Relaxed point defects in NdAlO3 (R-3c)

Each is one defect in a periodic cell, named by the atoms that it adds and removes. Nearby atoms may have rearranged, and its site needn't be the most stable one. Unless it was free, the lattice is the bulk crystal's, which may come from another functional.

Be in place of one Al atom (Al15BeNd16O48, charge +1), loosely relaxed in r2SCAN:
80
Lattice="-5.3349 3.0801 8.6099 -5.3349 -3.0801 -8.6099 0 -6.1602 8.6099" pbc="T T T"
Nd -5.278 -3.074 -5.345
O -6.55 -2.119 -3.262
O -5.614 -4.631 -3.217
O -3.897 -2.535 -3.235
Al -5.364 -3.071 -2.145
Nd -5.364 -6.171 -1.081
O -4.169 -4.049 -1.056
O -6.823 -3.601 -1.064
O -5.128 -1.506 -1.102
Nd -2.703 -1.491 -1.15
Nd -7.996 -1.474 -0.986
Al -2.694 -4.613 -0.002
Al -5.299 -0.007 0.022
Be -5.192 -8.899 0.067
O -0.653 -1.186 0.187
O -3.913 -5.649 1.042
O -3.687 -0.581 0.989
O -6.558 -5.241 1.051
O -8.209 -3.101 1.101
Nd -5.362 -3.139 1.074
O -2.938 -3.102 1.133
O -6.432 -1.014 1.141
O -9.07 -0.522 1.078
O -5.625 -7.813 1.166
Al -5.34 -6.179 2.162
Al -2.809 -1.597 2.242
Al -7.97 -1.533 2.18
O -1.371 -2.413 3.048
O -2.383 0.002 3.144
O -4.12 -7.122 3.244
O -5.088 -4.597 3.198
Nd -2.68 -4.642 3.22
O -6.793 -6.682 3.265
Nd -8.005 -4.627 3.269
O -6.811 -2.541 3.26
O -9.429 -2.089 3.261
O -4.164 -2.054 3.291
O -7.732 0.012 3.267
Nd -5.379 0.044 3.29
Al -8.007 -7.688 4.329
Al -2.67 -7.689 4.315
Al -5.366 -3.083 4.317
Al -0.018 -3.051 4.281
O -1.316 -4.003 5.245
Nd -5.36 -6.16 5.379
O -2.949 -6.163 5.39
O -6.582 -4.091 5.378
O -9.276 -3.669 5.403
O -3.936 -3.624 5.397
Nd -8.042 -1.558 5.399
O -5.639 -1.557 5.402
O -6.536 1.017 5.413
O -8.261 -6.173 5.451
Nd -2.688 -1.524 5.463
O -3.903 0.577 5.47
Al -2.701 -4.585 6.434
Al -8.026 -4.62 6.489
Al -5.401 -0.079 6.463
O -1.447 -5.47 7.457
O -4.131 -5.161 7.547
O -7.779 -3.054 7.504
Nd -5.367 -3.118 7.53
O -2.441 -3.026 7.49
O -4.165 -1.012 7.546
O -6.835 -0.545 7.549
O -6.798 -5.56 7.606
O -9.473 -5.162 7.595
O -5.125 1.476 7.631
Al -2.674 -1.54 8.61
Nd -7.973 -4.616 9.708
Nd -2.668 -4.557 9.663
O -3.903 -2.505 9.696
O -6.568 -2.153 9.688
Nd -5.265 -0.148 9.725
O -5.522 -4.669 9.754
Al -5.328 -3.109 10.797
O -5.097 -1.525 11.827
O -4.117 -4.056 11.885
O -6.784 -3.628 11.868
Nd -5.359 -3.002 14.051

Be in place of one Al atom (Al15BeNd16O48, charge +3), loosely relaxed in r2SCAN:
80
Lattice="-5.3349 3.0801 8.6099 -5.3349 -3.0801 -8.6099 0 -6.1602 8.6099" pbc="T T T"
Nd -5.303 -3.062 -5.299
O -6.577 -2.162 -3.261
O -5.593 -4.654 -3.189
O -3.91 -2.533 -3.234
Al -5.368 -3.091 -2.14
Nd -2.78 -1.561 -1.159
Nd -5.334 -6.163 -1.058
O -6.811 -3.629 -1.057
O -5.193 -1.492 -1.124
O -4.158 -4.008 -1.031
Nd -7.915 -1.487 -1.01
Al -2.691 -4.61 0.004
Al -5.3 0.005 0.028
O -6.557 -5.253 1.048
O -3.707 -0.605 0.964
O -3.906 -5.634 1.061
O -8.23 -3.089 1.101
Nd -5.37 -3.132 1.093
O -2.893 -3.093 1.141
O -6.466 -1.001 1.126
O -9.098 -0.499 1.098
O -5.609 -7.821 1.155
Al -5.344 -6.173 2.167
Al -2.828 -1.592 2.25
Al -7.979 -1.53 2.183
O -1.381 -2.384 3.078
O -2.411 0.021 3.108
O -5.106 -4.59 3.197
Nd -2.683 -4.638 3.225
O -4.117 -7.105 3.257
O -6.793 -6.697 3.266
Nd -8.011 -4.628 3.262
O -6.823 -2.524 3.263
O -9.439 -2.07 3.266
O -4.187 -2.053 3.282
O -7.746 0.028 3.26
Nd -5.373 0.058 3.293
Al -2.668 -7.693 4.318
Al -5.384 -3.079 4.316
Al -0.019 -3.055 4.288
Al -2.687 1.544 4.324
O -1.305 -4.036 5.286
Nd -5.397 -6.156 5.369
O -2.967 -6.151 5.372
O -6.592 -4.09 5.381
O -9.281 -3.713 5.38
O -3.944 -3.619 5.374
Nd -8.056 -1.588 5.382
O -5.655 -1.571 5.418
O -3.924 0.547 5.413
O -6.56 1.009 5.437
O -8.224 -6.205 5.488
Nd -2.685 -1.518 5.454
Al -2.76 -4.564 6.405
Al -5.396 -0.093 6.448
Al -8.031 -4.62 6.494
O -1.585 -5.626 7.423
O -4.161 -5.148 7.526
Nd -5.401 -3.104 7.523
O -2.439 -3.057 7.497
O -7.815 -3.027 7.481
O -4.144 -1.003 7.53
O -6.791 -5.514 7.633
O -9.479 -5.168 7.603
O -6.798 -0.527 7.591
O -5.026 1.456 7.568
Al -2.675 -1.541 8.617
O -5.873 2.022 8.587
Be -10.229 -5.851 8.854
Nd -7.893 -4.557 9.745
Nd -2.677 -4.579 9.651
O -3.899 -2.496 9.697
O -6.568 -2.186 9.671
Nd -5.291 -0.16 9.731
O -5.478 -4.677 9.785
Al -5.316 -3.095 10.799
O -5.127 -1.499 11.804
O -4.121 -3.999 11.919
O -6.782 -3.626 11.87
Nd -5.33 -3.012 14.043

Be in place of one Al atom (Al15BeNd16O48, atomic moments summing to 0.9 μB), loosely relaxed in r2SCAN:
80
Lattice="-5.3349 3.0801 8.6099 -5.3349 -3.0801 -8.6099 0 -6.1602 8.6099" pbc="T T T"
Nd -5.32 -3.088 -5.431
O -5.605 -4.631 -3.225
O -3.875 -2.549 -3.243
O -6.541 -2.088 -3.236
Al -5.332 -3.076 -2.155
Nd -5.326 -6.214 -1.065
O -4.149 -4.096 -1.072
O -6.815 -3.596 -1.071
O -5.044 -1.534 -1.084
Nd -2.625 -1.503 -1.067
Nd -8.052 -1.508 -1.042
Be -5.307 -9.077 0.029
Al -2.67 -4.624 -0.001
Al -5.335 -0.008 -0.001
O -5.555 -7.708 1.079
O -3.861 -5.617 1.082
O -6.532 -5.172 1.066
O -8.275 -3.099 1.084
Nd -5.335 -3.084 1.054
O -2.928 -3.082 1.073
O -6.551 -1.011 1.059
O -1.237 -0.958 1.075
O -9.233 -0.585 1.067
O -3.886 -0.546 1.092
Al -5.327 -6.16 2.151
Al -7.999 -1.552 2.152
Al -2.696 -1.556 2.158
O -4.13 -7.144 3.243
O -6.792 -6.716 3.221
Nd -8.015 -4.638 3.223
O -5.071 -4.62 3.215
Nd -2.658 -4.637 3.222
O -6.802 -2.542 3.226
O -1.458 -2.533 3.213
O -9.463 -2.087 3.239
O -4.134 -2.082 3.242
O -7.758 0.006 3.202
Nd -5.357 0.007 3.211
O -2.417 -0.011 3.236
Al -7.999 -7.689 4.305
Al -5.337 -3.093 4.301
Al -8.003 1.532 4.305
O -8.271 -6.173 5.386
Nd -5.326 -6.168 5.39
O -2.914 -6.179 5.408
O -6.547 -4.093 5.368
O -1.217 -4.079 5.36
O -9.216 -3.637 5.391
O -3.875 -3.64 5.382
O -5.603 -1.567 5.382
Nd -2.652 -1.558 5.397
Nd -8.019 -1.541 5.387
O -3.876 0.544 5.391
O -6.537 0.969 5.361
Al -5.361 -0.049 6.446
Al -8 -4.631 6.456
Al -2.661 -4.613 6.458
O -6.784 -5.62 7.522
O -1.43 -5.579 7.545
O -7.742 -3.086 7.529
O -2.396 -3.063 7.511
O -4.139 -1.008 7.532
O -6.817 -0.553 7.527
O -5.113 1.498 7.507
O -9.446 -5.197 7.551
O -4.109 -5.166 7.555
Nd -5.338 -3.105 7.556
Al -2.671 -1.552 8.608
Nd -8.04 -4.65 9.666
O -5.622 -4.632 9.692
Nd -2.621 -4.633 9.662
O -3.86 -2.569 9.676
O -6.526 -2.071 9.681
Nd -5.337 0.056 9.678
Al -5.329 -3.082 10.765
O -4.129 -4.093 11.838
O -6.798 -3.624 11.845
O -5.066 -1.539 11.832
Al -5.336 -0.013 12.912
Nd -5.346 -3.073 14.054

Be in place of one Al atom (Al15BeNd16O48, charge +2, atomic moments summing to 0.9 μB), loosely relaxed in r2SCAN:
80
Lattice="-5.3349 3.0801 8.6099 -5.3349 -3.0801 -8.6099 0 -6.1602 8.6099" pbc="T T T"
Nd -5.307 -3.065 -5.307
O -6.564 -2.134 -3.251
O -5.591 -4.63 -3.213
O -3.899 -2.531 -3.229
Al -5.365 -3.079 -2.14
Nd -5.324 -6.152 -1.062
O -6.804 -3.635 -1.063
Nd -2.757 -1.603 -1.13
O -5.164 -1.502 -1.102
O -4.148 -4.021 -1.047
Nd -7.94 -1.494 -0.996
Al -2.691 -4.615 0.008
O -3.684 -0.578 0.97
O -5.65 -7.817 1.122
O -3.919 -5.634 1.057
O -6.565 -5.22 1.083
O -8.229 -3.063 1.074
Nd -5.376 -3.121 1.101
O -2.913 -3.082 1.12
O -6.44 -0.99 1.141
O -9.072 -0.464 1.11
Al -5.344 -6.172 2.174
Al -2.812 -1.581 2.243
Al -7.968 -1.518 2.183
O -1.366 -2.381 3.045
O -2.402 0.015 3.142
O -5.082 -4.596 3.219
Nd -2.663 -4.619 3.22
O -6.81 -2.54 3.245
O -4.11 -7.11 3.262
O -6.788 -6.687 3.271
Nd -8.006 -4.608 3.263
O -9.426 -2.075 3.262
O -4.169 -2.059 3.272
O -7.726 0.018 3.276
Nd -5.367 0.042 3.295
Al -8.006 -7.688 4.331
Al -5.377 -3.072 4.315
Al -0.021 -3.049 4.284
Al -7.992 1.539 4.326
O -1.334 -3.987 5.254
Nd -5.4 -6.15 5.395
O -2.949 -6.138 5.391
O -6.594 -4.076 5.387
O -9.286 -3.69 5.402
O -3.951 -3.577 5.398
Nd -8.045 -1.581 5.383
O -5.654 -1.541 5.387
O -3.915 0.58 5.434
O -6.548 1.018 5.433
O -8.229 -6.181 5.467
Nd -2.669 -1.502 5.45
Al -2.773 -4.515 6.41
Al -8.038 -4.62 6.502
Al -5.388 -0.077 6.455
O -1.602 -5.696 7.211
O -4.173 -5.13 7.521
Nd -5.403 -3.093 7.525
O -2.403 -3.087 7.544
O -7.814 -3.047 7.51
O -4.134 -1.032 7.51
O -6.816 -5.539 7.63
O -9.515 -5.18 7.597
O -6.798 -0.559 7.576
O -5.057 1.458 7.617
Al -5.298 -6.15 8.629
Al -2.67 -1.54 8.614
O -5.926 1.984 8.694
Be -10.248 -5.888 8.869
Nd -7.899 -4.557 9.734
Nd -2.706 -4.553 9.715
O -3.905 -2.477 9.7
O -6.578 -2.159 9.695
Nd -5.28 -0.133 9.709
O -5.485 -4.655 9.767
Al -5.321 -3.08 10.802
O -5.107 -1.505 11.822
O -4.099 -4.014 11.886
O -6.775 -3.63 11.874
Nd -5.326 -3.015 14.02
